Relaxed structures from a DFT study of these cases:
- MoO2Cl2 adsorbed on a full inhibitor layer of 1,3-dimethylimidazol-2-ylidene (bound by IMe → C5H7N2* + ½ H2; 3.4 per nm²) on bare TiN(100)
- MoO2Cl2 adsorbed on a full inhibitor layer of 1,3-dimethylimidazol-2-ylidene (bound by IMe → C5H7N2* + ½ H2; 3.4 per nm²), less one molecule per cell, on bare TiN(100)
- the reaction MoO2Cl2 → MoO2Cl* + Cl* at a full inhibitor layer of 1,3-dimethylimidazol-2-ylidene (bound by IMe → C5H7N2* + ½ H2; 3.4 per nm²), less one molecule per cell, on bare TiN(100)

They can include metastable forms and reference structures, such as a clean host or a free molecule. Learned potentials proposed many of the starting structures, and made any amorphous part.

A slab (C30Cl2H42MoN92O2Ti80), relaxed in r2SCAN+rVV10 with the first 80 atoms held:
249
Lattice="13.3585 0 0 0 13.3585 0 0 0 25" pbc="T T F"
N 0 0 6
N 6.679 0 6
Ti 4.676 0.668 6
Ti 11.355 0.668 6
N 2.672 1.336 6
N 9.351 1.336 6
Ti 0.668 2.004 6
Ti 7.347 2.004 6
N 5.343 2.672 6
N 12.023 2.672 6
Ti 3.34 3.34 6
Ti 10.019 3.34 6
N 1.336 4.008 6
N 8.015 4.008 6
Ti 6.011 4.676 6
Ti 12.691 4.676 6
N 4.008 5.343 6
N 10.687 5.343 6
Ti 2.004 6.011 6
Ti 8.683 6.011 6
N 0 6.679 6
N 6.679 6.679 6
Ti 4.676 7.347 6
Ti 11.355 7.347 6
N 2.672 8.015 6
N 9.351 8.015 6
Ti 0.668 8.683 6
Ti 7.347 8.683 6
N 5.343 9.351 6
N 12.023 9.351 6
Ti 3.34 10.019 6
Ti 10.019 10.019 6
N 1.336 10.687 6
N 8.015 10.687 6
Ti 6.011 11.355 6
Ti 12.691 11.355 6
N 4.008 12.023 6
N 10.687 12.023 6
Ti 2.004 12.691 6
Ti 8.683 12.691 6
Ti 0 0 8.112
Ti 6.679 0 8.112
N 4.676 0.668 8.112
N 11.355 0.668 8.112
Ti 2.672 1.336 8.112
Ti 9.351 1.336 8.112
N 0.668 2.004 8.112
N 7.347 2.004 8.112
Ti 5.343 2.672 8.112
Ti 12.023 2.672 8.112
N 3.34 3.34 8.112
N 10.019 3.34 8.112
Ti 1.336 4.008 8.112
Ti 8.015 4.008 8.112
N 6.011 4.676 8.112
N 12.691 4.676 8.112
Ti 4.008 5.343 8.112
Ti 10.687 5.343 8.112
N 2.004 6.011 8.112
N 8.683 6.011 8.112
Ti 0 6.679 8.112
Ti 6.679 6.679 8.112
N 4.676 7.347 8.112
N 11.355 7.347 8.112
Ti 2.672 8.015 8.112
Ti 9.351 8.015 8.112
N 0.668 8.683 8.112
N 7.347 8.683 8.112
Ti 5.343 9.351 8.112
Ti 12.023 9.351 8.112
N 3.34 10.019 8.112
N 10.019 10.019 8.112
Ti 1.336 10.687 8.112
Ti 8.015 10.687 8.112
N 6.011 11.355 8.112
N 12.691 11.355 8.112
Ti 4.008 12.023 8.112
Ti 10.687 12.023 8.112
N 2.004 12.691 8.112
N 8.683 12.691 8.112
N 6.688 -0.001 10.234
Ti 11.385 0.638 10.238
Ti 4.7 0.654 10.22
N 2.668 1.33 10.235
N 9.353 1.338 10.234
Ti 0.64 2.013 10.245
Ti 7.307 2 10.22
N 5.335 2.674 10.236
N 12.024 2.663 10.237
Ti 10.063 3.35 10.22
Ti 3.359 3.359 10.229
N 1.335 3.997 10.236
N 8.013 4.005 10.233
Ti 5.986 4.687 10.241
Ti 12.693 4.666 10.225
N 3.998 5.349 10.244
Ti 1.992 5.983 10.238
Ti 8.655 6.023 10.227
N 0.016 6.679 10.241
Ti 4.699 7.329 10.249
N 2.67 8.014 10.248
N 9.349 8.023 10.244
Ti 0.653 8.719 10.233
Ti 7.313 8.705 10.238
N 5.335 9.351 10.235
Ti 3.357 10.038 10.244
Ti 10.037 10.046 10.23
N 8.015 10.686 10.242
Ti 6.013 11.363 10.233
N 4.006 12.028 10.222
N 10.692 12.027 10.236
Ti 1.982 12.656 10.249
Ti 8.673 12.669 10.225
N 10.68 5.347 10.265
N 6.676 6.684 10.251
Ti 11.385 7.323 10.299
N 12.021 9.356 10.271
N 1.343 10.682 10.282
Ti 12.702 11.356 10.255
N 0.008 13.353 10.259
Ti 2.671 1.33 12.204
Ti 9.347 1.342 12.205
Ti 8.011 4.01 12.207
Ti 2.67 8.003 12.225
Ti 9.294 8.036 12.217
N 4.68 0.678 12.308
N 11.34 0.677 12.343
N 0.683 1.984 12.342
N 3.319 3.317 12.312
N 9.999 3.321 12.324
N 12.686 4.662 12.285
N 2.024 6.005 12.33
N 8.662 6.019 12.321
N 4.653 7.341 12.343
N 11.328 7.355 12.305
N 0.69 8.7 12.346
N 3.351 10.013 12.335
N 9.989 10.032 12.301
N 6.019 11.363 12.315
N 8.7 12.714 12.308
Ti 6.691 0.022 12.396
N 7.355 2.024 12.351
Ti 12.024 2.649 12.376
Ti 5.34 2.676 12.408
Ti 1.327 3.989 12.415
N 6.021 4.668 12.354
Ti 4.005 5.323 12.396
Ti 10.669 5.33 12.409
Ti 6.653 6.678 12.418
Ti 13.333 6.654 12.443
N 7.354 8.695 12.361
Ti 5.355 9.339 12.405
Ti 8.014 10.722 12.393
N 12.7 11.332 12.364
Ti 4.022 12.026 12.367
Ti 10.681 12.043 12.411
N 2.012 12.702 12.364
Ti 13.356 13.35 12.425
Ti 12.041 9.394 12.489
Ti 1.397 10.696 12.497
O 11.654 9.062 14.315
O 0.046 6.7 14.387
Mo 11.648 7.184 14.411
C 4.068 12.175 14.51
C 7.016 0.025 14.58
H 10.175 1.14 14.626
C 5.036 2.702 14.602
C 12.229 2.831 14.586
C 1.112 3.972 14.583
C 4.013 5.008 14.626
H 3.382 7.553 14.623
H 8.575 8.448 14.644
C 5.322 9.203 14.583
C 7.925 11.026 14.636
C 10.815 12.028 14.592
H 1.921 1.187 14.674
H 7.342 4.466 14.739
C 6.445 6.931 14.702
C 13.064 13.191 14.686
H 7.777 0.79 14.78
H 4.417 1.83 14.848
Cl 10.274 5.296 14.843
H 5.054 11.862 14.848
H 3.977 13.236 14.757
H 1.221 5.003 14.905
H 4.288 9.296 14.921
C 1.974 10.809 14.875
H 10.789 10.968 14.853
H 1.945 3.406 15.003
H 5.841 10.079 14.972
H 9.935 12.491 15.045
H 6.114 0.35 15.104
H 5.995 2.537 15.105
H 9.329 2.641 15.129
N 13.243 3.481 15.202
N 4.399 3.856 15.235
N 7.463 12.156 15.238
H 1.827 6.981 15.31
N 5.89 8.041 15.265
N 3.107 11.443 15.3
N 11.981 12.604 15.259
C 10.083 1.897 15.405
C 2.903 7.071 15.473
N 11.37 2.517 15.594
N 3.51 5.766 15.637
H 0.372 8.598 15.594
C 8.874 8.911 15.586
C 1.712 0.934 15.711
H 9.953 9.013 15.654
N 8.253 10.214 15.676
N 0.462 0.217 15.756
C 7.297 4.812 15.77
N 6.762 6.155 15.782
H 12.764 10.039 15.891
N 1.476 10.298 16.041
H 2.515 0.322 16.116
H 8.288 4.796 16.214
C 0.29 9.494 16.197
H 9.78 1.392 16.323
H 1.629 1.857 16.283
H 6.63 4.157 16.326
H 3.103 7.678 16.356
H 8.52 8.282 16.401
C 12.997 3.61 16.554
C 4.113 3.895 16.586
C 5.874 7.954 16.64
C 7.512 12.041 16.611
C 12.072 12.616 16.636
C 3.301 11.314 16.655
C 11.815 3.002 16.804
C 3.55 5.101 16.84
Cl 11.615 7.279 16.882
C 8.014 10.814 16.89
C 6.423 6.763 16.97
C 13.234 13.231 16.951
C 2.264 10.588 17.126
H 4.162 11.741 17.139
H 4.349 3.069 17.236
H 0.317 4.139 17.201
H 5.473 8.75 17.244
H 0.199 9.207 17.24
H 11.304 12.176 17.25
H 7.181 12.84 17.253
H 11.254 2.88 17.714
H 3.187 5.545 17.751
H 8.221 10.313 17.82
H 0.332 0.102 17.899
H 6.598 6.291 17.921
H 2.009 10.251 18.116

A slab (C30Cl2H42MoN92O2Ti80), relaxed in r2SCAN+rVV10 with the first 80 atoms held:
249
Lattice="13.3585 0 0 0 13.3585 0 0 0 25" pbc="T T F"
N 0 0 6
N 6.679 0 6
Ti 4.676 0.668 6
Ti 11.355 0.668 6
N 2.672 1.336 6
N 9.351 1.336 6
Ti 0.668 2.004 6
Ti 7.347 2.004 6
N 5.343 2.672 6
N 12.023 2.672 6
Ti 3.34 3.34 6
Ti 10.019 3.34 6
N 1.336 4.008 6
N 8.015 4.008 6
Ti 6.011 4.676 6
Ti 12.691 4.676 6
N 4.008 5.343 6
N 10.687 5.343 6
Ti 2.004 6.011 6
Ti 8.683 6.011 6
N 0 6.679 6
N 6.679 6.679 6
Ti 4.676 7.347 6
Ti 11.355 7.347 6
N 2.672 8.015 6
N 9.351 8.015 6
Ti 0.668 8.683 6
Ti 7.347 8.683 6
N 5.343 9.351 6
N 12.023 9.351 6
Ti 3.34 10.019 6
Ti 10.019 10.019 6
N 1.336 10.687 6
N 8.015 10.687 6
Ti 6.011 11.355 6
Ti 12.691 11.355 6
N 4.008 12.023 6
N 10.687 12.023 6
Ti 2.004 12.691 6
Ti 8.683 12.691 6
Ti 0 0 8.112
Ti 6.679 0 8.112
N 4.676 0.668 8.112
N 11.355 0.668 8.112
Ti 2.672 1.336 8.112
Ti 9.351 1.336 8.112
N 0.668 2.004 8.112
N 7.347 2.004 8.112
Ti 5.343 2.672 8.112
Ti 12.023 2.672 8.112
N 3.34 3.34 8.112
N 10.019 3.34 8.112
Ti 1.336 4.008 8.112
Ti 8.015 4.008 8.112
N 6.011 4.676 8.112
N 12.691 4.676 8.112
Ti 4.008 5.343 8.112
Ti 10.687 5.343 8.112
N 2.004 6.011 8.112
N 8.683 6.011 8.112
Ti 0 6.679 8.112
Ti 6.679 6.679 8.112
N 4.676 7.347 8.112
N 11.355 7.347 8.112
Ti 2.672 8.015 8.112
Ti 9.351 8.015 8.112
N 0.668 8.683 8.112
N 7.347 8.683 8.112
Ti 5.343 9.351 8.112
Ti 12.023 9.351 8.112
N 3.34 10.019 8.112
N 10.019 10.019 8.112
Ti 1.336 10.687 8.112
Ti 8.015 10.687 8.112
N 6.011 11.355 8.112
N 12.691 11.355 8.112
Ti 4.008 12.023 8.112
Ti 10.687 12.023 8.112
N 2.004 12.691 8.112
N 8.683 12.691 8.112
N 6.688 -0.001 10.234
Ti 11.384 0.638 10.237
Ti 4.699 0.655 10.22
N 2.668 1.331 10.234
N 9.353 1.338 10.233
Ti 0.64 2.013 10.244
Ti 7.307 2 10.22
N 5.335 2.675 10.237
N 12.024 2.662 10.237
Ti 10.063 3.35 10.219
Ti 3.358 3.358 10.229
N 1.335 3.997 10.236
N 8.014 4.005 10.233
Ti 5.987 4.687 10.241
Ti 12.693 4.667 10.224
N 3.998 5.349 10.244
Ti 1.991 5.984 10.238
Ti 8.654 6.023 10.226
N 0.016 6.679 10.24
Ti 4.698 7.329 10.248
N 2.67 8.015 10.247
N 9.35 8.023 10.243
Ti 0.652 8.718 10.235
Ti 7.314 8.704 10.237
N 5.335 9.351 10.234
Ti 3.356 10.039 10.242
Ti 10.038 10.046 10.23
N 8.015 10.685 10.242
Ti 6.014 11.363 10.233
N 4.006 12.028 10.222
N 10.692 12.027 10.236
Ti 1.982 12.656 10.248
Ti 8.672 12.67 10.225
N 10.679 5.347 10.264
N 6.676 6.684 10.251
Ti 11.384 7.323 10.296
N 12.021 9.357 10.27
N 1.343 10.682 10.281
Ti 12.702 11.356 10.255
N 0.008 13.353 10.259
Ti 2.671 1.329 12.205
Ti 9.348 1.342 12.205
Ti 8.01 4.011 12.208
Ti 2.67 8.003 12.224
Ti 9.297 8.035 12.217
N 4.681 0.679 12.307
N 11.34 0.677 12.342
N 0.683 1.984 12.342
N 3.318 3.318 12.313
N 9.999 3.319 12.322
N 12.685 4.661 12.283
N 2.022 6.005 12.328
N 8.662 6.019 12.32
N 4.653 7.342 12.342
N 11.329 7.357 12.299
N 0.69 8.7 12.348
N 3.352 10.014 12.333
N 9.99 10.032 12.301
N 6.019 11.363 12.316
N 8.701 12.713 12.308
Ti 6.692 0.021 12.397
N 7.355 2.024 12.352
Ti 12.025 2.65 12.376
Ti 5.338 2.676 12.411
Ti 1.326 3.989 12.417
N 6.02 4.669 12.355
Ti 4.005 5.324 12.395
Ti 10.668 5.333 12.413
Ti 6.654 6.681 12.42
Ti 13.331 6.655 12.438
N 7.354 8.694 12.361
Ti 5.353 9.341 12.405
Ti 8.014 10.719 12.394
N 12.7 11.332 12.363
Ti 4.022 12.028 12.367
Ti 10.681 12.041 12.412
N 2.012 12.701 12.364
Ti 13.356 13.349 12.425
Ti 12.038 9.394 12.495
Ti 1.4 10.693 12.496
O 11.654 9.064 14.319
O 0.03 6.696 14.382
Mo 11.632 7.182 14.408
C 4.065 12.189 14.51
C 7.019 0.025 14.58
H 10.179 1.133 14.622
C 5.028 2.707 14.607
C 12.228 2.829 14.587
C 1.106 3.981 14.585
C 4.007 5.014 14.623
H 3.379 7.562 14.616
H 8.633 8.475 14.631
C 5.322 9.21 14.584
C 7.929 11.025 14.64
C 10.821 12.018 14.593
H 1.87 1.268 14.672
H 7.301 4.457 14.745
C 6.441 6.937 14.704
C 13.066 13.188 14.683
H 7.78 0.79 14.778
Cl 10.272 5.285 14.844
H 3.982 13.251 14.754
H 4.406 1.838 14.851
H 1.203 5.016 14.899
H 4.288 9.308 14.924
C 1.986 10.798 14.866
H 10.793 10.958 14.853
H 5.048 11.869 14.851
H 1.942 3.428 15.017
H 5.844 10.085 14.969
H 9.944 12.485 15.049
H 6.117 0.35 15.103
H 5.985 2.539 15.115
H 9.329 2.63 15.131
N 13.239 3.484 15.203
N 4.391 3.864 15.236
N 7.466 12.157 15.239
H 1.819 6.991 15.297
N 5.887 8.047 15.266
N 3.097 11.464 15.299
N 11.991 12.589 15.258
C 10.084 1.888 15.404
H 0.355 8.675 15.381
C 2.893 7.079 15.463
N 11.371 2.511 15.595
N 3.499 5.775 15.63
C 8.874 8.912 15.602
C 1.7 0.959 15.701
H 9.948 9.002 15.738
N 8.256 10.216 15.683
N 0.465 0.218 15.751
C 7.283 4.814 15.773
N 6.749 6.157 15.785
N 1.497 10.269 16.026
H 2.528 0.348 16.053
H 12.778 9.985 16.101
H 8.285 4.8 16.193
C 0.343 9.419 16.166
H 9.784 1.379 16.321
H 1.616 1.853 16.317
H 3.091 7.686 16.347
H 6.628 4.166 16.352
H 8.468 8.264 16.377
C 12.992 3.611 16.555
C 4.099 3.906 16.586
C 5.862 7.958 16.641
C 7.513 12.045 16.612
C 12.088 12.595 16.634
C 3.281 11.344 16.658
C 11.812 2.997 16.804
C 3.534 5.113 16.834
Cl 11.613 7.272 16.878
C 8.014 10.818 16.895
C 13.245 13.22 16.947
C 6.406 6.765 16.972
H 0.392 8.916 17.127
C 2.261 10.588 17.12
H 4.129 11.79 17.148
H 4.33 3.082 17.239
H 0.308 4.144 17.202
H 5.459 8.754 17.243
H 11.326 12.149 17.249
H 7.185 12.845 17.253
H 11.25 2.874 17.714
H 3.167 5.558 17.743
H 8.218 10.319 17.827
H 0.344 0.094 17.893
H 6.572 6.291 17.924
H 2.009 10.242 18.107

A slab (C30Cl2H42MoN92O2Ti80), relaxed in r2SCAN+rVV10 with the first 80 atoms held:
249
Lattice="13.3585 0 0 0 13.3585 0 0 0 25" pbc="T T F"
N 0 0 6
N 6.679 0 6
Ti 4.676 0.668 6
Ti 11.355 0.668 6
N 2.672 1.336 6
N 9.351 1.336 6
Ti 0.668 2.004 6
Ti 7.347 2.004 6
N 5.343 2.672 6
N 12.023 2.672 6
Ti 3.34 3.34 6
Ti 10.019 3.34 6
N 1.336 4.008 6
N 8.015 4.008 6
Ti 6.011 4.676 6
Ti 12.691 4.676 6
N 4.008 5.343 6
N 10.687 5.343 6
Ti 2.004 6.011 6
Ti 8.683 6.011 6
N 0 6.679 6
N 6.679 6.679 6
Ti 4.676 7.347 6
Ti 11.355 7.347 6
N 2.672 8.015 6
N 9.351 8.015 6
Ti 0.668 8.683 6
Ti 7.347 8.683 6
N 5.343 9.351 6
N 12.023 9.351 6
Ti 3.34 10.019 6
Ti 10.019 10.019 6
N 1.336 10.687 6
N 8.015 10.687 6
Ti 6.011 11.355 6
Ti 12.691 11.355 6
N 4.008 12.023 6
N 10.687 12.023 6
Ti 2.004 12.691 6
Ti 8.683 12.691 6
Ti 0 0 8.112
Ti 6.679 0 8.112
N 4.676 0.668 8.112
N 11.355 0.668 8.112
Ti 2.672 1.336 8.112
Ti 9.351 1.336 8.112
N 0.668 2.004 8.112
N 7.347 2.004 8.112
Ti 5.343 2.672 8.112
Ti 12.023 2.672 8.112
N 3.34 3.34 8.112
N 10.019 3.34 8.112
Ti 1.336 4.008 8.112
Ti 8.015 4.008 8.112
N 6.011 4.676 8.112
N 12.691 4.676 8.112
Ti 4.008 5.343 8.112
Ti 10.687 5.343 8.112
N 2.004 6.011 8.112
N 8.683 6.011 8.112
Ti 0 6.679 8.112
Ti 6.679 6.679 8.112
N 4.676 7.347 8.112
N 11.355 7.347 8.112
Ti 2.672 8.015 8.112
Ti 9.351 8.015 8.112
N 0.668 8.683 8.112
N 7.347 8.683 8.112
Ti 5.343 9.351 8.112
Ti 12.023 9.351 8.112
N 3.34 10.019 8.112
N 10.019 10.019 8.112
Ti 1.336 10.687 8.112
Ti 8.015 10.687 8.112
N 6.011 11.355 8.112
N 12.691 11.355 8.112
Ti 4.008 12.023 8.112
Ti 10.687 12.023 8.112
N 2.004 12.691 8.112
N 8.683 12.691 8.112
N 6.688 -0.001 10.234
Ti 11.384 0.638 10.237
Ti 4.699 0.655 10.22
N 2.668 1.33 10.234
N 9.353 1.338 10.233
Ti 0.641 2.012 10.244
Ti 7.307 2 10.22
N 5.335 2.675 10.237
N 12.024 2.662 10.237
Ti 10.063 3.35 10.22
Ti 3.358 3.358 10.229
N 1.335 3.996 10.236
N 8.014 4.006 10.233
Ti 5.987 4.687 10.241
Ti 12.692 4.666 10.224
N 3.998 5.349 10.244
Ti 1.991 5.983 10.238
Ti 8.655 6.023 10.227
N 0.016 6.679 10.239
Ti 4.698 7.329 10.248
N 2.67 8.014 10.247
N 9.349 8.023 10.245
Ti 0.652 8.718 10.234
Ti 7.314 8.704 10.237
N 5.335 9.351 10.234
Ti 3.356 10.039 10.241
Ti 10.037 10.046 10.231
N 8.015 10.685 10.242
Ti 6.014 11.363 10.233
N 4.006 12.028 10.221
N 10.692 12.027 10.236
Ti 1.982 12.656 10.249
Ti 8.673 12.67 10.225
N 10.679 5.347 10.264
N 6.676 6.684 10.252
Ti 11.383 7.323 10.296
N 12.021 9.357 10.27
N 1.343 10.682 10.281
Ti 12.702 11.356 10.254
N 0.008 13.353 10.258
Ti 2.67 1.329 12.205
Ti 9.348 1.342 12.205
Ti 8.011 4.011 12.208
Ti 2.671 8.003 12.223
Ti 9.298 8.034 12.219
N 4.681 0.679 12.307
N 11.34 0.677 12.342
N 0.682 1.984 12.342
N 3.318 3.318 12.312
N 9.999 3.319 12.322
N 12.684 4.661 12.283
N 2.022 6.005 12.327
N 8.662 6.019 12.321
N 4.652 7.341 12.342
N 11.331 7.357 12.298
N 0.69 8.7 12.348
N 3.353 10.013 12.333
N 9.99 10.032 12.302
N 6.019 11.363 12.315
N 8.7 12.713 12.308
Ti 6.692 0.021 12.397
N 7.355 2.025 12.352
Ti 12.025 2.65 12.376
Ti 5.338 2.676 12.411
Ti 1.326 3.989 12.417
N 6.02 4.669 12.355
Ti 4.005 5.324 12.395
Ti 10.668 5.334 12.415
Ti 6.653 6.681 12.42
Ti 13.332 6.656 12.434
N 7.354 8.694 12.361
Ti 5.353 9.341 12.406
Ti 8.014 10.719 12.393
N 12.7 11.332 12.362
Ti 4.023 12.028 12.367
Ti 10.681 12.042 12.412
N 2.012 12.701 12.364
Ti 13.356 13.349 12.424
Ti 12.039 9.398 12.494
Ti 1.401 10.692 12.496
O 11.658 9.064 14.317
O 0.025 6.694 14.379
Mo 11.628 7.181 14.406
C 4.065 12.188 14.51
C 7.018 0.026 14.579
H 10.181 1.13 14.621
C 5.027 2.706 14.607
C 12.229 2.828 14.587
C 1.106 3.982 14.586
C 4.006 5.013 14.623
H 3.376 7.561 14.616
H 8.584 8.451 14.647
C 5.32 9.209 14.584
C 7.927 11.026 14.637
C 10.822 12.017 14.593
H 1.846 1.302 14.669
H 7.285 4.451 14.743
C 6.438 6.935 14.703
C 13.065 13.189 14.681
H 7.779 0.791 14.778
H 4.403 1.838 14.85
Cl 10.276 5.278 14.845
H 3.985 13.25 14.752
H 1.197 5.019 14.896
H 4.286 9.306 14.924
C 1.987 10.796 14.865
H 10.794 10.957 14.852
H 5.047 11.867 14.852
H 1.943 3.436 15.023
H 5.842 10.084 14.97
H 6.116 0.351 15.102
H 5.983 2.536 15.116
H 9.331 2.627 15.132
H 9.945 12.483 15.051
N 13.24 3.482 15.204
N 4.391 3.864 15.236
N 7.465 12.158 15.238
H 1.816 6.989 15.298
N 5.886 8.046 15.266
N 3.095 11.466 15.299
N 11.992 12.587 15.257
C 10.086 1.884 15.404
H 0.353 8.68 15.37
C 2.891 7.078 15.463
N 11.372 2.507 15.595
N 3.498 5.774 15.63
C 8.872 8.912 15.594
N 0.465 0.22 15.747
C 1.698 0.965 15.693
H 9.95 9.013 15.673
N 8.251 10.215 15.68
C 7.281 4.812 15.77
N 6.749 6.156 15.783
H 2.534 0.351 16.017
N 1.497 10.268 16.026
H 12.779 9.978 16.116
H 8.288 4.798 16.179
C 0.346 9.413 16.165
H 9.786 1.374 16.32
H 1.62 1.845 16.332
H 3.089 7.685 16.347
H 6.632 4.167 16.359
H 8.511 8.281 16.404
C 12.994 3.607 16.556
C 4.1 3.906 16.586
C 5.865 7.957 16.641
C 7.511 12.044 16.611
C 12.093 12.592 16.633
C 3.277 11.349 16.658
C 11.814 2.992 16.805
C 3.535 5.112 16.834
Cl 11.604 7.276 16.876
C 8.009 10.815 16.892
C 13.249 13.22 16.945
C 6.409 6.764 16.971
H 0.405 8.898 17.119
C 2.258 10.591 17.12
H 4.122 11.8 17.149
H 4.333 3.082 17.239
H 0.311 4.138 17.204
H 5.463 8.754 17.244
H 11.332 12.144 17.25
H 7.182 12.843 17.252
H 11.253 2.867 17.715
H 3.169 5.558 17.744
H 8.21 10.315 17.824
H 0.349 0.094 17.89
H 6.577 6.29 17.923
H 2.005 10.246 18.108

A slab (C25Cl2H35MoN90O2Ti80), relaxed in r2SCAN+rVV10 with the first 80 atoms held:
235
Lattice="13.3585 0 0 0 13.3585 0 0 0 25" pbc="T T F"
N 0 0 6
N 6.679 0 6
Ti 4.676 0.668 6
Ti 11.355 0.668 6
N 2.672 1.336 6
N 9.351 1.336 6
Ti 0.668 2.004 6
Ti 7.347 2.004 6
N 5.343 2.672 6
N 12.023 2.672 6
Ti 3.34 3.34 6
Ti 10.019 3.34 6
N 1.336 4.008 6
N 8.015 4.008 6
Ti 6.011 4.676 6
Ti 12.691 4.676 6
N 4.008 5.343 6
N 10.687 5.343 6
Ti 2.004 6.011 6
Ti 8.683 6.011 6
N 0 6.679 6
N 6.679 6.679 6
Ti 4.676 7.347 6
Ti 11.355 7.347 6
N 2.672 8.015 6
N 9.351 8.015 6
Ti 0.668 8.683 6
Ti 7.347 8.683 6
N 5.343 9.351 6
N 12.023 9.351 6
Ti 3.34 10.019 6
Ti 10.019 10.019 6
N 1.336 10.687 6
N 8.015 10.687 6
Ti 6.011 11.355 6
Ti 12.691 11.355 6
N 4.008 12.023 6
N 10.687 12.023 6
Ti 2.004 12.691 6
Ti 8.683 12.691 6
Ti 0 0 8.112
Ti 6.679 0 8.112
N 4.676 0.668 8.112
N 11.355 0.668 8.112
Ti 2.672 1.336 8.112
Ti 9.351 1.336 8.112
N 0.668 2.004 8.112
N 7.347 2.004 8.112
Ti 5.343 2.672 8.112
Ti 12.023 2.672 8.112
N 3.34 3.34 8.112
N 10.019 3.34 8.112
Ti 1.336 4.008 8.112
Ti 8.015 4.008 8.112
N 6.011 4.676 8.112
N 12.691 4.676 8.112
Ti 4.008 5.343 8.112
Ti 10.687 5.343 8.112
N 2.004 6.011 8.112
N 8.683 6.011 8.112
Ti 0 6.679 8.112
Ti 6.679 6.679 8.112
N 4.676 7.347 8.112
N 11.355 7.347 8.112
Ti 2.672 8.015 8.112
Ti 9.351 8.015 8.112
N 0.668 8.683 8.112
N 7.347 8.683 8.112
Ti 5.343 9.351 8.112
Ti 12.023 9.351 8.112
N 3.34 10.019 8.112
N 10.019 10.019 8.112
Ti 1.336 10.687 8.112
Ti 8.015 10.687 8.112
N 6.011 11.355 8.112
N 12.691 11.355 8.112
Ti 4.008 12.023 8.112
Ti 10.687 12.023 8.112
N 2.004 12.691 8.112
N 8.683 12.691 8.112
N 0.007 0.006 10.246
N 6.685 0.008 10.245
Ti 4.691 0.647 10.234
Ti 11.378 0.658 10.25
N 2.67 1.333 10.247
N 9.351 1.339 10.243
Ti 0.648 2.011 10.248
Ti 7.316 2.014 10.237
N 5.333 2.669 10.25
N 12.017 2.665 10.25
Ti 3.355 3.359 10.238
Ti 10.038 3.363 10.236
N 1.336 3.998 10.239
N 8.013 3.994 10.248
Ti 12.694 4.644 10.225
Ti 6.005 4.669 10.234
N 4.009 5.338 10.236
Ti 2.009 5.976 10.219
N 0.003 6.682 10.228
N 6.674 6.684 10.25
Ti 4.698 7.305 10.225
Ti 11.338 7.324 10.214
N 2.683 8.012 10.238
N 9.35 8.015 10.244
Ti 0.682 8.717 10.226
Ti 7.36 8.691 10.223
N 5.345 9.351 10.236
N 12.022 9.357 10.229
Ti 3.336 10.057 10.223
Ti 10.013 10.062 10.229
N 1.337 10.69 10.239
N 8.013 10.688 10.239
Ti 6.026 11.382 10.234
Ti 12.706 11.382 10.238
N 4.008 12.028 10.242
N 10.692 12.035 10.237
Ti 8.669 12.673 10.235
N 10.681 5.345 10.269
Ti 8.64 5.985 10.323
Ti 1.991 12.664 10.253
Ti 2.662 1.33 12.232
Ti 9.353 1.336 12.221
Ti 0.004 6.69 12.202
Ti 2.669 8.014 12.215
Ti 9.372 8.08 12.225
Ti 5.353 9.342 12.209
Ti 12.044 9.352 12.21
N 11.343 0.682 12.347
N 7.337 1.975 12.324
N 3.313 3.326 12.324
N 10.026 3.334 12.336
N 5.996 4.666 12.276
N 12.69 4.705 12.303
N 2.002 6.028 12.345
N 4.667 7.361 12.341
N 11.372 7.381 12.316
N 7.351 8.696 12.324
N 3.362 9.989 12.314
N 6.006 11.349 12.321
N 12.696 11.334 12.337
N 8.699 12.707 12.322
N 4.665 0.663 12.37
N 0.68 2.002 12.362
Ti 5.327 2.663 12.439
Ti 12.044 2.675 12.407
Ti 1.326 4.012 12.421
Ti 3.989 5.349 12.376
Ti 10.709 5.349 12.371
N 8.689 6.049 12.377
N 0.671 8.668 12.371
N 10.034 10.017 12.372
Ti 1.36 10.672 12.387
Ti 8.019 10.716 12.385
Ti 4.003 12.003 12.423
Ti 10.697 12.019 12.416
N 2.012 12.696 12.364
Ti 13.341 13.347 12.397
Ti 6.675 13.355 12.435
Ti 8.02 4.014 12.482
Ti 6.689 6.676 12.54
O 7.918 3.897 14.413
O 6.776 6.71 14.435
Mo 8.346 5.674 14.482
H 10.216 1.248 14.627
C 5.108 2.815 14.619
C 12.245 2.929 14.63
C 1.071 4.197 14.613
C 4.182 5.161 14.57
H 8.465 8.332 14.608
C 1.694 10.603 14.614
C 7.887 10.943 14.612
C 3.993 11.652 14.622
C 10.822 12.058 14.625
C 13.074 13.194 14.613
C 6.92 13.273 14.625
H 2.53 7.369 14.726
H 12.461 10.003 14.652
H 1.651 1.803 14.805
H 1.011 5.277 14.813
H 4.849 10.992 14.823
H 2.501 0.233 14.913
H 7.636 0.706 14.885
H 4.375 2.06 14.937
Cl 10.74 5.831 14.896
H 4.193 8.028 14.89
H 10.723 11.038 15.009
H 9.953 12.594 15.018
H 5.983 0.184 15.121
H 6.071 2.553 15.064
N 13.259 3.588 15.249
H 1.959 3.851 15.154
N 4.708 4.092 15.215
H 13.092 8.402 15.154
H 10.014 9.005 15.215
N 2.821 11.023 15.246
H 4.199 12.568 15.187
H 9.317 2.641 15.326
N 7.4 12.038 15.251
N 12.013 12.639 15.252
C 1.806 0.909 15.41
C 3.429 7.401 15.354
C 8.956 8.851 15.438
C 12.995 9.455 15.429
C 10.126 1.924 15.478
N 0.536 0.243 15.619
N 11.398 2.597 15.641
N 3.928 6.061 15.556
N 0.93 10.077 15.614
N 8.272 10.112 15.62
H 3.15 7.83 16.314
H 8.848 8.231 16.328
H 2.218 1.206 16.374
H 9.927 1.318 16.362
H 12.423 9.535 16.353
C 13.032 3.673 16.608
C 4.798 4.334 16.569
C 2.752 10.768 16.601
C 7.482 11.885 16.62
C 12.176 12.702 16.623
C 4.309 5.576 16.787
C 1.56 10.169 16.836
C 11.854 3.052 16.854
Cl 8.146 5.611 16.909
C 8.033 10.669 16.856
C 0.006 13.311 16.854
H 5.241 3.622 17.241
H 0.368 4.17 17.263
H 3.556 11.033 17.265
H 11.427 12.323 17.296
H 7.136 12.651 17.292
H 4.242 6.166 17.684
H 1.102 9.821 17.746
H 0.51 0.208 17.77
H 11.298 2.909 17.764
H 8.255 10.147 17.771
